Relaxed structures: P-3m1 Nd2O2Se(01-11) on Fm-3m SrSe(100)

5 cells of Nd2O2Se(01-11) on 8 of SrSe(100), with [10-1-1] along [01-3]; the film is strained by +1.0% and −0.9% in the plane and +0.2% along its normal. The learned potential PET-MAD placed the film on the substrate, for up to three pairs of terminations. DFT then relaxed up to 6 Å on each side of the interface, with the rest of the substrate held and the rest of the film rigid, and the same atoms of each slab alone.

The interface (60 Nd, 60 O, 78 Se and 48 Sr atoms), relaxed in r2SCAN+rVV10:
246
Lattice="4.4203 8.8405 0 -13.2608 8.8405 0 0 0 50.4" pbc="T T F"
Se 0.001 0.004 7.425
Se -4.42 4.425 7.425
Se 0.001 4.425 7.425
Se -8.84 8.845 7.425
Se -4.42 8.845 7.425
Se 0.001 8.845 7.425
Se -8.84 13.265 7.425
Se -4.42 13.265 7.425
Sr -2.209 2.214 7.507
Sr -6.629 6.634 7.507
Sr -2.209 6.634 7.507
Sr 2.212 6.634 7.507
Sr -11.049 11.054 7.507
Sr -6.629 11.054 7.507
Sr -2.209 11.054 7.507
Sr -6.629 15.475 7.507
Sr -4.415 4.425 10.544
Sr 0.005 4.425 10.544
Sr -13.256 8.845 10.544
Sr -8.836 8.845 10.544
Sr -4.415 8.845 10.544
Sr 0.005 8.845 10.544
Sr -8.835 13.266 10.544
Sr -4.415 13.266 10.544
Se -2.21 2.214 10.57
Se -6.63 6.634 10.57
Se -2.21 6.634 10.57
Se 2.211 6.634 10.57
Se -11.05 11.054 10.57
Se -6.63 11.054 10.57
Se -2.21 11.054 10.57
Se -6.63 15.475 10.57
Se 0 0 13.68
Sr -2.21 2.21 13.68
Se -4.42 4.42 13.68
Se 0 4.42 13.68
Sr -6.63 6.63 13.68
Sr -2.21 6.63 13.68
Sr 2.21 6.63 13.68
Se -8.841 8.841 13.68
Se -4.42 8.841 13.68
Se 0 8.841 13.68
Sr -11.051 11.051 13.68
Sr -6.63 11.051 13.68
Sr -2.21 11.051 13.68
Se -8.841 13.261 13.68
Se -4.42 13.261 13.68
Sr -6.63 15.471 13.68
Sr 0 0 16.806
Se -2.21 2.21 16.806
Sr -4.42 4.42 16.806
Sr 0 4.42 16.806
Se -6.63 6.63 16.806
Se -2.21 6.63 16.806
Se 2.21 6.63 16.806
Sr -8.841 8.841 16.806
Sr -4.42 8.841 16.806
Sr 0 8.841 16.806
Se -11.051 11.051 16.806
Se -6.63 11.051 16.806
Se -2.21 11.051 16.806
Sr -8.841 13.261 16.806
Sr -4.42 13.261 16.806
Se -6.63 15.471 16.806
Sr -2.189 2.247 19.905
Se -4.409 4.454 19.917
Se 0.011 4.458 19.926
Sr -6.645 6.609 19.905
Sr 2.203 6.643 19.914
Se -13.241 8.832 19.925
Se -4.426 8.831 19.925
Se -0.002 8.863 19.913
Sr -6.647 11.036 19.931
Sr -2.193 11.059 19.906
Se -4.425 13.243 19.931
Sr -2.196 6.654 19.961
Se -8.865 8.807 19.965
Sr -11.06 11.054 19.979
Se -8.85 13.248 19.953
Sr -6.643 15.436 19.955
Se -2.127 2.358 22.939
Sr -4.333 4.507 23.014
Se -6.648 6.532 23.019
Se 2.157 6.727 22.986
Sr -4.563 8.834 22.972
Sr 4.322 8.821 22.976
Sr -0.025 8.977 23.006
Se -6.601 11.025 23.025
Se -2.14 11.036 23.002
Sr -4.307 13.128 23.042
Sr 0.05 4.588 23.077
Sr -8.86 8.6 23.078
Sr -8.785 13.173 23.066
Se -11.065 11.017 23.185
Se -6.707 15.37 23.182
Se -2.26 6.767 23.28
O 0.385 5.348 25.545
O -3.244 12.72 25.527
O -9.065 7.578 25.552
O -1.061 9.035 25.638
Se -4.405 5.246 26.22
Nd -7.361 6.108 26.182
Se -5.952 8.887 26.222
Nd -1.305 11.294 26.157
Nd 0.624 7.642 26.309
O -10.89 10.932 26.341
Se -7.92 12.532 26.262
Se -9.57 16.022 26.32
Se 1.833 10.545 26.413
Nd -10.979 13.123 26.396
Nd -6.586 15.342 26.424
Nd -3.007 8.087 26.526
Nd -9.062 9.688 26.471
Nd -1.466 4.53 26.648
Nd -4.969 11.72 26.611
Nd 0.423 1.102 26.864
O -3.089 10.362 27.288
O -4.884 14.032 27.327
O -1.304 6.771 27.397
O 0.334 3.382 27.519
O -10.972 8.539 27.475
O -0.77 11.555 28.545
O -6.897 6.282 28.551
O 1.037 7.984 28.599
O -8.592 9.819 28.698
O -10.468 13.396 28.655
Nd -5.092 4.947 29.321
Nd 1.082 10.27 29.323
Nd 2.914 6.768 29.384
Nd -6.775 8.492 29.367
Nd -8.61 12.096 29.378
Se -2.127 4.252 29.55
Se -3.829 7.777 29.465
Se -5.606 11.352 29.496
Se -7.386 14.868 29.514
Se -0.297 0.737 29.607
Nd -2.635 10.617 29.627
Nd -4.401 14.182 29.62
Nd 0.896 3.579 29.738
Nd -0.87 7.071 29.69
Nd -10.55 8.834 29.719
O -8.71 7.551 30.436
O -0.809 9.33 30.419
O -10.509 11.115 30.438
O -2.566 12.87 30.409
O 0.969 5.818 30.464
O -4.637 5.177 31.714
O 3.32 6.945 31.714
O -6.405 8.713 31.714
O 1.552 10.481 31.714
O -8.173 12.249 31.714
Nd -2.769 3.86 32.49
Nd -4.537 7.396 32.49
Nd 3.419 9.164 32.49
Nd -6.305 10.932 32.49
Nd -8.073 14.468 32.49
Se 0.186 3.183 32.622
Se -1.582 6.719 32.622
Se -11.307 8.487 32.622
Se -3.35 10.255 32.622
Se -5.118 13.792 32.622
Nd 1.375 6.034 32.754
Nd -8.35 7.802 32.754
Nd -0.393 9.57 32.754
Nd -10.118 11.338 32.754
Nd -2.161 13.107 32.754
O -6.483 6.487 33.532
O 1.473 8.255 33.532
O -8.252 10.023 33.532
O -0.295 11.791 33.532
O -10.02 13.559 33.532
O -0.606 0.562 34.82
O -2.374 4.098 34.82
O -4.142 7.634 34.82
O -5.91 11.17 34.82
O -7.678 14.707 34.82
Nd -0.506 2.781 35.596
Nd -2.275 6.317 35.596
Nd -11.999 8.085 35.596
Nd -4.043 9.853 35.596
Nd -5.811 13.389 35.596
Se 0.681 5.64 35.728
Se -9.044 7.409 35.728
Se -1.087 9.177 35.728
Se -10.812 10.945 35.728
Se -2.856 12.713 35.728
Nd -4.319 3.187 35.86
Nd -6.087 6.723 35.86
Nd 1.869 8.492 35.86
Nd -7.855 10.26 35.86
Nd -9.623 13.796 35.86
O -2.453 1.872 36.639
O -4.221 5.408 36.639
O -5.989 8.944 36.639
O -7.757 12.48 36.639
O -9.525 16.017 36.639
O -0.111 3.019 37.927
O -1.879 6.555 37.927
O -11.604 8.323 37.927
O -3.647 10.092 37.927
O -5.416 13.628 37.927
Nd -0.019 5.278 38.715
Nd -9.743 7.046 38.715
Nd -1.787 8.815 38.715
Nd -11.511 10.583 38.715
Nd -3.555 12.351 38.715
Se -6.758 6.338 38.896
Se 1.199 8.106 38.896
Se -8.526 9.874 38.896
Se -0.569 11.642 38.896
Se -10.294 13.41 38.896
Nd -2.021 2.075 39.061
Nd -3.789 5.612 39.061
Nd -5.557 9.148 39.061
Nd -7.325 12.684 39.061
Nd -9.094 16.22 39.061
O -0.159 0.79 39.852
O -1.927 4.327 39.852
O -3.695 7.863 39.852
O -5.463 11.399 39.852
O -7.232 14.935 39.852
O 0.435 5.506 41.029
O -9.29 7.275 41.029
O -1.333 9.043 41.029
O -11.058 10.811 41.029
O -3.101 12.579 41.029
Nd -7.477 5.972 41.835
Nd 0.479 7.74 41.835
Nd -9.245 9.508 41.835
Nd -1.289 11.276 41.835
Nd -11.013 13.044 41.835
Nd 0.299 1.018 42.221
Nd -1.469 4.554 42.221
Nd -3.237 8.091 42.221
Nd -5.005 11.627 42.221
Nd -6.774 15.163 42.221
Se -4.523 5.241 42.266
Se 3.434 7.009 42.266
Se -6.291 8.777 42.266
Se 1.666 10.545 42.266
Se -8.059 12.314 42.266
O 0.388 3.271 42.807
O -1.38 6.808 42.807
O -11.105 8.576 42.807
O -3.148 10.344 42.807
O -4.916 13.88 42.807

The strained slab of P-3m1 Nd2O2Se(01-11) alone (60 Nd, 60 O and 30 Se atoms), relaxed in r2SCAN+rVV10:
150
Lattice="4.4203 8.8405 0 -13.2608 8.8405 0 0 0 30.72" pbc="T T F"
O 0.481 5.554 6.898
O -9.244 7.322 6.899
O -1.287 9.09 6.898
O -11.012 10.859 6.898
O -3.056 12.627 6.898
Se -2.569 1.82 7.428
Se -4.337 5.356 7.428
Se -6.105 8.892 7.428
Se -7.873 12.428 7.428
Se -9.641 15.964 7.428
Nd -7.42 6.024 7.484
Nd 0.536 7.792 7.484
Nd -9.188 9.56 7.484
Nd -1.232 11.328 7.484
Nd -10.957 13.097 7.484
Nd 0.388 1.088 7.859
Nd -1.38 4.624 7.86
Nd -3.148 8.16 7.859
Nd -4.916 11.696 7.86
Nd -6.684 15.232 7.859
O 0.421 3.314 8.628
O -1.347 6.85 8.628
O -11.072 8.618 8.628
O -3.116 10.386 8.628
O -4.884 13.923 8.628
O -6.921 6.276 9.777
O 1.035 8.044 9.777
O -8.689 9.812 9.777
O -0.733 11.58 9.777
O -10.457 13.348 9.777
Nd -5.073 4.986 10.529
Nd 2.884 6.754 10.529
Nd -6.841 8.522 10.529
Nd 1.116 10.29 10.529
Nd -8.609 12.058 10.529
Se -0.325 0.731 10.73
Se -2.092 4.267 10.73
Se -3.861 7.804 10.73
Se -5.629 11.34 10.73
Se -7.397 14.876 10.73
Nd 0.903 3.562 10.885
Nd -0.865 7.098 10.885
Nd -10.589 8.866 10.885
Nd -2.633 10.634 10.885
Nd -4.401 14.171 10.885
O 0.978 5.812 11.62
O -8.747 7.58 11.62
O -0.791 9.348 11.62
O -10.515 11.116 11.62
O -2.559 12.884 11.62
O -4.648 5.184 12.908
O 3.309 6.952 12.908
O -6.416 8.72 12.908
O 1.54 10.488 12.908
O -8.184 12.256 12.908
Nd -2.78 3.867 13.684
Nd -4.548 7.403 13.684
Nd 3.408 9.171 13.684
Nd -6.316 10.939 13.684
Nd -8.085 14.476 13.684
Se 0.175 3.19 13.816
Se -1.593 6.727 13.816
Se -11.318 8.495 13.816
Se -3.361 10.263 13.816
Se -5.129 13.799 13.816
Nd 1.364 6.041 13.948
Nd -8.361 7.809 13.948
Nd -0.404 9.578 13.948
Nd -10.129 11.346 13.948
Nd -2.173 13.114 13.948
O -6.494 6.494 14.727
O 1.462 8.262 14.727
O -8.263 10.03 14.727
O -0.306 11.798 14.727
O -10.031 13.566 14.727
O -0.617 0.569 16.015
O -2.385 4.105 16.015
O -4.153 7.641 16.015
O -5.921 11.178 16.015
O -7.689 14.714 16.015
Nd -0.517 2.788 16.791
Nd -2.286 6.324 16.791
Nd -12.01 8.092 16.791
Nd -4.054 9.861 16.791
Nd -5.822 13.397 16.791
Se 0.67 5.648 16.922
Se -9.055 7.416 16.922
Se -1.099 9.184 16.922
Se -10.823 10.952 16.922
Se -2.867 12.72 16.922
Nd -4.33 3.195 17.055
Nd -6.098 6.731 17.055
Nd 1.858 8.499 17.055
Nd -7.866 10.267 17.055
Nd -9.634 13.803 17.055
O -2.464 1.879 17.833
O -4.232 5.415 17.833
O -6 8.951 17.833
O -7.768 12.488 17.833
O -9.536 16.024 17.833
O -0.122 3.027 19.121
O -1.891 6.563 19.121
O -11.615 8.331 19.121
O -3.659 10.099 19.121
O -5.427 13.635 19.121
Nd -0.03 5.286 19.91
Nd -9.754 7.054 19.91
Nd -1.798 8.822 19.91
Nd -11.522 10.59 19.91
Nd -3.566 12.358 19.91
Se -6.769 6.345 20.09
Se 1.188 8.113 20.09
Se -8.537 9.881 20.09
Se -0.58 11.649 20.09
Se -10.305 13.418 20.09
Nd -2.032 2.083 20.255
Nd -3.8 5.619 20.255
Nd -5.568 9.155 20.255
Nd -7.337 12.691 20.255
Nd -9.105 16.228 20.255
O -0.17 0.798 21.046
O -1.938 4.334 21.046
O -3.706 7.87 21.046
O -5.475 11.406 21.046
O -7.243 14.943 21.046
O 0.424 5.514 22.224
O -9.301 7.282 22.224
O -1.344 9.05 22.224
O -11.069 10.818 22.224
O -3.113 12.586 22.224
Nd -7.488 5.979 23.029
Nd 0.468 7.747 23.029
Nd -9.256 9.515 23.029
Nd -1.3 11.283 23.029
Nd -11.024 13.051 23.029
Nd 0.288 1.026 23.416
Nd -1.48 4.562 23.416
Nd -3.248 8.098 23.416
Nd -5.017 11.634 23.416
Nd -6.785 15.17 23.416
Se -4.534 5.248 23.461
Se 3.423 7.017 23.461
Se -6.302 8.785 23.461
Se 1.655 10.553 23.461
Se -8.07 12.321 23.461
O 0.377 3.279 24.001
O -1.391 6.815 24.001
O -11.116 8.583 24.001
O -3.159 10.351 24.001
O -4.927 13.887 24.001
